Relaxed structures: Re(0001) on CaWO4(001) (scheelite structure)

The metal film is strained to fit the substrate, and the learned potential PET-MAD placed it. DFT then relaxed the substrate's upper half and the film's two nearest planes, with the rest of the film rigid.

The interface (16 Ca, 64 O, 68 Re and 16 W atoms), relaxed in r2SCAN+rVV10:
164
Lattice="5.2165 5.2165 0 -10.4331 10.4331 0 0 0 30.0817" pbc="T T F"
O -4.063 4.341 5.501
O 1.153 4.341 5.501
O -1.148 6.101 5.5
O 4.069 6.101 5.5
O -9.28 9.557 5.501
O -4.063 9.557 5.501
O -6.364 11.318 5.5
O -1.148 11.318 5.5
W 0.002 0.004 6.503
Ca -2.606 2.612 6.505
Ca 2.61 2.612 6.505
W -5.214 5.221 6.503
W 0.002 5.221 6.503
Ca -7.823 7.829 6.505
Ca -2.606 7.829 6.505
W -5.214 10.437 6.503
O 0.915 1.295 7.402
O -0.913 3.931 7.402
O -4.301 6.512 7.402
O 0.915 6.512 7.402
O -6.129 9.147 7.402
O -0.913 9.147 7.402
O -4.301 11.728 7.402
O -6.129 14.364 7.402
O -3.472 3.975 8.285
O 1.745 3.975 8.285
O -1.743 6.466 8.287
O 3.473 6.466 8.287
O -8.688 9.191 8.285
O -3.472 9.191 8.285
O -6.96 11.683 8.287
O -1.743 11.683 8.287
Ca 0.001 2.611 9.237
W -2.607 5.219 9.245
W 2.61 5.219 9.245
Ca -5.215 7.827 9.237
Ca 0.001 7.827 9.237
W -7.823 10.436 9.245
W -2.607 10.436 9.245
Ca -5.215 13.044 9.237
O -1.349 4.403 10.221
O 3.867 4.403 10.221
O -3.867 6.03 10.221
O 1.349 6.03 10.221
O -6.566 9.62 10.221
O -1.349 9.62 10.221
O -9.084 11.247 10.221
O -3.867 11.247 10.221
O -1.326 1.79 11.095
O 1.335 3.43 11.089
O -6.509 6.992 11.096
O -1.293 7.005 11.079
O 1.334 8.649 11.117
O -3.916 8.672 11.078
O -6.536 12.223 11.117
O -3.921 13.867 11.082
W 2.609 2.616 12.046
W -2.597 7.85 11.97
W -2.629 13.013 11.979
W -2.582 2.632 12.051
Ca -5.188 5.222 12.134
Ca 0.045 5.237 12.112
Ca 5.203 5.228 12.116
Ca -5.256 10.428 12.146
O -3.419 11.755 12.948
O -1.768 3.924 12.973
O 3.424 3.879 13.007
O -3.374 6.604 12.968
O 1.835 6.593 13.039
O -7.118 9.042 13.022
O -1.827 9.102 12.973
O -8.614 11.751 12.982
O -0.843 1.409 14.025
O 0.943 3.853 14
O 0.859 9.129 14.096
O -0.627 6.466 14.182
O -5.968 6.6 14.226
O -4.605 9.267 14.195
O -6.068 11.825 14.2
O -4.646 14.471 14.271
Ca -2.571 5.269 14.745
Ca 2.686 5.213 14.792
Ca -7.821 10.383 14.768
Ca -2.609 10.43 14.757
W 0.075 2.626 14.982
W 0.132 7.809 15.1
W -5.16 7.868 15.21
W -5.222 13.052 15.212
O -3.634 12.274 15.59
O 1.371 1.537 15.685
O -1.257 3.675 15.685
O -3.566 7.136 15.659
O -1.361 8.729 15.67
O 1.682 7.043 15.931
O -6.536 8.936 16.173
O -6.809 13.749 16.199
Re -0.997 8.109 17.616
Re 0.951 1.37 17.723
Re -0.618 3.564 17.668
Re -6.471 7.4 17.721
Re -3.703 7.761 17.712
Re 1.842 8.42 17.713
Re -3.992 12.39 17.69
Re 0.667 6.027 17.786
Re -5.193 9.927 17.776
Re -6.741 12.091 17.78
Re -5.483 14.608 17.757
Re 2.164 3.863 17.859
Re -4.864 5.316 17.923
Re 3.397 6.324 17.909
Re -7.936 9.639 17.91
Re -2.087 5.693 17.956
Re -2.44 10.26 17.98
Re -0.366 0.482 19.937
Re -1.891 2.66 19.907
Re 0.85 2.928 19.904
Re -4.983 6.922 19.906
Re -2.223 7.24 19.941
Re 0.557 7.549 19.865
Re -6.509 9.049 19.917
Re -8.057 11.222 19.929
Re -5.283 11.514 19.881
Re -2.544 11.832 19.95
Re -6.81 13.664 19.902
Re -4.077 13.959 19.914
Re -3.421 4.766 20.012
Re -0.647 5.079 19.953
Re 2.094 5.393 19.974
Re -3.783 9.345 19.982
Re -0.973 9.644 19.96
Re 0.925 1.359 22.245
Re -0.609 3.507 22.245
Re 2.152 3.814 22.245
Re -4.905 5.348 22.245
Re -2.144 5.655 22.245
Re 0.618 5.962 22.245
Re 3.38 6.269 22.245
Re -6.44 7.496 22.245
Re -3.678 7.803 22.245
Re -0.916 8.11 22.245
Re 1.845 8.417 22.245
Re -7.974 9.644 22.245
Re -5.212 9.951 22.245
Re -2.45 10.258 22.245
Re -6.747 12.099 22.245
Re -3.985 12.406 22.245
Re -5.519 14.554 22.245
Re -0.405 0.438 24.47
Re -1.939 2.586 24.47
Re 0.823 2.893 24.47
Re -3.473 4.734 24.47
Re -0.712 5.041 24.47
Re 2.05 5.348 24.47
Re -5.008 6.882 24.47
Re -2.246 7.189 24.47
Re 0.516 7.496 24.47
Re -6.542 9.03 24.47
Re -3.78 9.337 24.47
Re -1.019 9.644 24.47
Re -8.076 11.178 24.47
Re -5.315 11.485 24.47
Re -2.553 11.792 24.47
Re -6.849 13.633 24.47
Re -4.087 13.94 24.47

The substrate's slab alone (16 Ca, 64 O and 16 W atoms), relaxed in r2SCAN+rVV10:
96
Lattice="5.2165 5.2165 0 -10.4331 10.4331 0 0 0 30.0817" pbc="T T F"
O -4.063 4.341 5.501
O 1.153 4.341 5.501
O -1.148 6.101 5.5
O 4.069 6.101 5.5
O -9.28 9.557 5.501
O -4.063 9.557 5.501
O -6.364 11.318 5.5
O -1.148 11.318 5.5
W 0.002 0.004 6.503
Ca -2.606 2.612 6.505
Ca 2.61 2.612 6.505
W -5.214 5.221 6.503
W 0.002 5.221 6.503
Ca -7.823 7.829 6.505
Ca -2.606 7.829 6.505
W -5.214 10.437 6.503
O 0.915 1.295 7.402
O -0.913 3.931 7.402
O -4.301 6.512 7.402
O 0.915 6.512 7.402
O -6.129 9.147 7.402
O -0.913 9.147 7.402
O -4.301 11.728 7.402
O -6.129 14.364 7.402
O -3.472 3.975 8.285
O 1.745 3.975 8.285
O -1.743 6.466 8.287
O 3.473 6.466 8.287
O -8.688 9.191 8.285
O -3.472 9.191 8.285
O -6.96 11.683 8.287
O -1.743 11.683 8.287
Ca 0.001 2.611 9.237
W -2.607 5.219 9.245
W 2.61 5.219 9.245
Ca -5.215 7.827 9.237
Ca 0.001 7.827 9.237
W -7.823 10.436 9.245
W -2.607 10.436 9.245
Ca -5.215 13.044 9.237
O -1.349 4.403 10.221
O 3.867 4.403 10.221
O -3.867 6.03 10.221
O 1.349 6.03 10.221
O -6.566 9.62 10.221
O -1.349 9.62 10.221
O -9.084 11.247 10.221
O -3.867 11.247 10.221
O -1.374 1.789 11.102
O 1.375 3.428 11.101
O -6.59 7.005 11.102
O -1.374 7.005 11.102
O -3.841 8.645 11.101
O 1.375 8.645 11.101
O -6.59 12.222 11.102
O -3.841 13.861 11.101
Ca 0.001 0.001 12.074
W -2.607 2.609 12.097
W 2.609 2.609 12.097
Ca -5.215 5.217 12.074
Ca 0.001 5.217 12.074
W -7.824 7.825 12.097
W -2.607 7.825 12.097
Ca -5.215 10.434 12.074
O -1.725 3.859 13.04
O 3.491 3.858 13.04
O -3.49 6.576 13.041
O 1.726 6.576 13.041
O -6.942 9.075 13.04
O -1.725 9.075 13.04
O -8.707 11.793 13.041
O -3.49 11.793 13.041
O -0.927 1.326 13.908
O 0.93 3.892 13.908
O -6.144 6.543 13.908
O -0.927 6.543 13.908
O -4.287 9.109 13.908
O 0.93 9.109 13.908
O -6.144 11.759 13.908
O -4.287 14.325 13.908
W 0.003 2.608 14.806
Ca -2.606 5.217 14.812
Ca 2.61 5.217 14.812
W -5.214 7.825 14.806
W 0.003 7.825 14.806
Ca -7.823 10.434 14.812
Ca -2.606 10.434 14.812
W -5.214 13.042 14.806
O 1.143 1.721 15.811
O -1.137 3.497 15.812
O -4.073 6.937 15.811
O 1.143 6.937 15.811
O -6.354 8.713 15.812
O -1.137 8.713 15.812
O -4.073 12.154 15.811
O -6.354 13.93 15.812

The strained film alone (68 Re atoms), relaxed in r2SCAN+rVV10:
68
Lattice="5.2165 5.2165 0 -10.4331 10.4331 0 0 0 30.0817" pbc="T T F"
Re -2.637 2.913 17.976
Re 0.124 3.22 17.976
Re 2.886 3.527 17.976
Re -4.172 5.061 17.976
Re -1.41 5.368 17.976
Re 1.352 5.675 17.976
Re 4.113 5.982 17.976
Re -5.706 7.209 17.976
Re -2.944 7.516 17.976
Re -0.183 7.823 17.976
Re -7.24 9.357 17.976
Re -4.479 9.664 17.976
Re -1.717 9.971 17.976
Re -8.774 11.505 17.976
Re -6.013 11.812 17.976
Re -3.251 12.119 17.976
Re -4.785 14.267 17.976
Re -1.188 2.317 20.092
Re 1.574 2.624 20.092
Re -2.722 4.465 20.092
Re 0.039 4.772 20.092
Re 2.801 5.079 20.092
Re -4.257 6.613 20.092
Re -1.495 6.92 20.092
Re 1.267 7.227 20.092
Re -5.791 8.761 20.092
Re -3.029 9.068 20.092
Re -0.268 9.375 20.092
Re -10.087 10.602 20.092
Re -7.325 10.909 20.092
Re -4.564 11.216 20.092
Re -1.802 11.523 20.092
Re -6.098 13.364 20.092
Re -3.336 13.671 20.092
Re -2.642 2.905 22.405
Re 0.12 3.212 22.405
Re 2.881 3.519 22.405
Re -4.176 5.053 22.405
Re -1.414 5.36 22.405
Re 1.347 5.667 22.405
Re 4.109 5.973 22.405
Re -5.71 7.201 22.405
Re -2.949 7.508 22.405
Re -0.187 7.815 22.405
Re -7.245 9.349 22.405
Re -4.483 9.656 22.405
Re -1.721 9.963 22.405
Re -8.779 11.497 22.405
Re -6.017 11.804 22.405
Re -3.256 12.111 22.405
Re -4.79 14.258 22.405
Re -1.21 2.291 24.63
Re 1.552 2.598 24.63
Re -2.744 4.439 24.63
Re 0.017 4.746 24.63
Re 2.779 5.053 24.63
Re -4.278 6.587 24.63
Re -1.517 6.894 24.63
Re 1.245 7.201 24.63
Re -5.813 8.735 24.63
Re -3.051 9.042 24.63
Re -0.289 9.349 24.63
Re -10.109 10.576 24.63
Re -7.347 10.883 24.63
Re -4.585 11.19 24.63
Re -1.824 11.497 24.63
Re -6.12 13.338 24.63
Re -3.358 13.645 24.63
